Relaxed structures from a DFT study of the reaction NH3(g) + H* → NH2* + H2(g) (exchange with a surface group; the two bonds swap partners) at a surface Si atom on H-covered 4H-SiC(0001)

They can include metastable forms and reference structures, such as a clean host or a free molecule. Learned potentials proposed many of the starting structures, and made any amorphous part.

A slab (C48H27NSi48), relaxed in r2SCAN+rVV10 with the first 36 atoms held:
124
Lattice="10.6518 0 0 -5.3259 9.2247 0 0 0 27.5" pbc="T T F"
H 1.775 0 6
H 7.101 0 6
H -0.888 1.538 6
H 4.438 1.538 6
H 1.775 3.075 6
H 7.101 3.075 6
H -0.888 4.612 6
H 4.438 4.612 6
H -3.551 6.15 6
H 1.775 6.15 6
H -0.888 7.687 6
H 4.438 7.687 6
C 1.775 0 7.08
C 7.101 0 7.08
C -0.888 1.538 7.08
C 4.438 1.538 7.08
C 1.775 3.075 7.08
C 7.101 3.075 7.08
C -0.888 4.612 7.08
C 4.438 4.612 7.08
C -3.551 6.15 7.08
C 1.775 6.15 7.08
C -0.888 7.687 7.08
C 4.438 7.687 7.08
Si 3.551 0 7.707
Si 8.877 0 7.707
Si 0.888 1.538 7.707
Si 6.213 1.538 7.707
Si -1.775 3.075 7.707
Si 3.551 3.075 7.707
Si 0.888 4.612 7.707
Si 6.213 4.612 7.707
Si -1.775 6.15 7.707
Si 3.551 6.15 7.707
Si -4.438 7.687 7.707
Si 0.888 7.687 7.707
C 3.551 0 9.589
C 8.876 0 9.589
C 0.888 1.538 9.589
C 6.213 1.537 9.589
C -1.775 3.075 9.589
C 3.551 3.075 9.589
C 0.887 4.613 9.589
C 6.213 4.612 9.589
C -1.775 6.15 9.589
C 3.551 6.15 9.589
C -4.438 7.687 9.589
C 0.888 7.687 9.589
Si 0 0 10.223
Si 5.326 0 10.222
Si 2.663 1.537 10.222
Si 7.989 1.538 10.222
Si 0 3.075 10.222
Si 5.326 3.075 10.222
Si -2.663 4.612 10.223
Si 2.663 4.612 10.222
Si 0 6.15 10.223
Si 5.326 6.15 10.223
Si -2.663 7.687 10.222
Si 2.663 7.687 10.222
C 0 0 12.113
C 5.326 0 12.112
C 2.663 1.537 12.112
C 7.989 1.538 12.112
C 0 3.075 12.112
C 5.326 3.075 12.112
C -2.663 4.613 12.113
C 2.663 4.612 12.112
C 5.326 6.15 12.113
C 0 6.15 12.112
C -2.663 7.687 12.112
C 2.662 7.688 12.113
Si 3.55 0 12.739
Si 8.876 0 12.74
Si 0.887 1.538 12.739
Si 6.214 1.538 12.74
Si -1.776 3.075 12.741
Si 3.551 3.075 12.739
Si 0.887 4.613 12.739
Si 6.213 4.613 12.741
Si -1.775 6.15 12.74
Si 3.55 6.15 12.739
Si -4.438 7.687 12.74
Si 0.887 7.688 12.741
C 3.55 0 14.623
C 8.876 0 14.625
C 0.888 1.538 14.625
C 6.214 1.537 14.624
C -1.776 3.075 14.625
C 3.551 3.075 14.624
C 0.887 4.613 14.625
C 6.214 4.612 14.626
C -1.776 6.15 14.626
C 3.55 6.15 14.624
C -4.438 7.688 14.626
C 0.887 7.687 14.626
Si 1.776 0.001 15.242
Si 7.101 0.001 15.245
Si -0.888 1.538 15.243
Si 4.439 1.536 15.241
Si 1.775 3.076 15.24
Si 7.101 3.074 15.247
Si -0.888 4.612 15.244
Si 4.438 4.613 15.241
Si -3.551 6.15 15.245
Si 1.775 6.15 15.243
Si -0.888 7.688 15.243
Si 4.438 7.688 15.243
H 1.779 0.003 16.734
H 7.1 0.002 16.736
H -0.889 1.537 16.734
H 4.442 1.533 16.73
H 1.776 3.075 16.733
H 7.099 3.074 16.737
H -0.886 4.612 16.735
H 4.436 4.615 16.733
H 1.777 6.147 16.735
H -3.551 6.151 16.735
H -0.889 7.691 16.735
H 4.438 7.688 16.734
H 3.618 3.144 18.459
H 3.536 1.682 19.152
N 3.867 2.629 19.296
H 3.308 3.018 20.048

A slab (C48H25NSi48), relaxed in r2SCAN+rVV10 with the first 36 atoms held:
122
Lattice="10.6518 0 0 -5.3259 9.2247 0 0 0 27.5" pbc="T T F"
H 1.775 0 6
H 7.101 0 6
H -0.888 1.538 6
H 4.438 1.538 6
H 1.775 3.075 6
H 7.101 3.075 6
H -0.888 4.612 6
H 4.438 4.612 6
H -3.551 6.15 6
H 1.775 6.15 6
H -0.888 7.687 6
H 4.438 7.687 6
C 1.775 0 7.08
C 7.101 0 7.08
C -0.888 1.538 7.08
C 4.438 1.538 7.08
C 1.775 3.075 7.08
C 7.101 3.075 7.08
C -0.888 4.612 7.08
C 4.438 4.612 7.08
C -3.551 6.15 7.08
C 1.775 6.15 7.08
C -0.888 7.687 7.08
C 4.438 7.687 7.08
Si 3.551 0 7.707
Si 8.877 0 7.707
Si 0.888 1.538 7.707
Si 6.213 1.538 7.707
Si -1.775 3.075 7.707
Si 3.551 3.075 7.707
Si 0.888 4.612 7.707
Si 6.213 4.612 7.707
Si -1.775 6.15 7.707
Si 3.551 6.15 7.707
Si -4.438 7.687 7.707
Si 0.888 7.687 7.707
C 3.551 0 9.588
C 8.877 0 9.589
C 0.888 1.538 9.589
C 6.214 1.538 9.589
C -1.775 3.075 9.589
C 3.55 3.075 9.589
C 0.887 4.612 9.589
C 6.214 4.612 9.589
C -1.775 6.149 9.589
C 3.551 6.149 9.588
C -4.438 7.687 9.589
C 0.887 7.687 9.588
Si 0 0.001 10.223
Si 5.326 0 10.222
Si 2.663 1.538 10.223
Si 7.989 1.538 10.223
Si 0 3.075 10.225
Si 5.325 3.075 10.222
Si -2.663 4.612 10.223
Si 2.662 4.612 10.223
Si 0 6.149 10.223
Si 5.326 6.15 10.222
Si -2.663 7.687 10.221
Si 2.663 7.687 10.221
C 0 0.001 12.113
C 5.326 0.001 12.111
C 2.662 1.537 12.113
C 7.989 1.539 12.113
C 0.001 3.075 12.117
C 5.324 3.075 12.112
C -2.663 4.611 12.113
C 2.662 4.612 12.112
C 0 6.149 12.113
C 5.326 6.149 12.111
C -2.663 7.688 12.11
C 2.662 7.687 12.11
Si 3.55 0 12.737
Si 8.876 0 12.738
Si 0.889 1.537 12.746
Si 6.213 1.539 12.739
Si -1.774 3.075 12.745
Si 3.549 3.075 12.743
Si 0.889 4.613 12.746
Si 6.213 4.611 12.739
Si 3.55 6.15 12.737
Si -1.776 6.15 12.738
Si -4.438 7.687 12.737
Si 0.887 7.688 12.737
C 3.551 -0.001 14.622
C 0.89 1.537 14.634
C 6.212 1.539 14.624
C -1.773 3.075 14.634
C 3.539 3.075 14.627
C 0.89 4.614 14.634
C 6.212 4.611 14.624
C -1.777 6.151 14.619
C 3.551 6.15 14.622
C 0.886 7.689 14.623
C 6.213 7.686 14.623
C 3.549 9.224 14.619
Si 7.101 0.002 15.239
Si 4.435 1.54 15.239
Si 7.1 3.075 15.244
Si 4.435 4.609 15.239
Si 7.101 6.148 15.239
Si 1.777 6.155 15.235
Si -0.889 7.686 15.238
Si 4.437 7.689 15.238
Si -3.549 9.22 15.235
Si 9.762 1.533 15.252
Si 1.76 3.075 15.268
Si -0.89 4.617 15.252
H 7.103 0 16.731
H 4.444 1.529 16.731
H 9.726 1.494 16.739
H 7.092 3.075 16.736
H 4.444 4.621 16.731
H -0.926 4.655 16.739
H -3.55 6.15 16.731
H 1.783 6.172 16.73
H -0.889 7.685 16.73
H 4.437 7.689 16.73
H -3.543 9.203 16.729
N 1.618 3.076 16.974
H 1.798 2.247 17.518
H 1.786 3.91 17.516
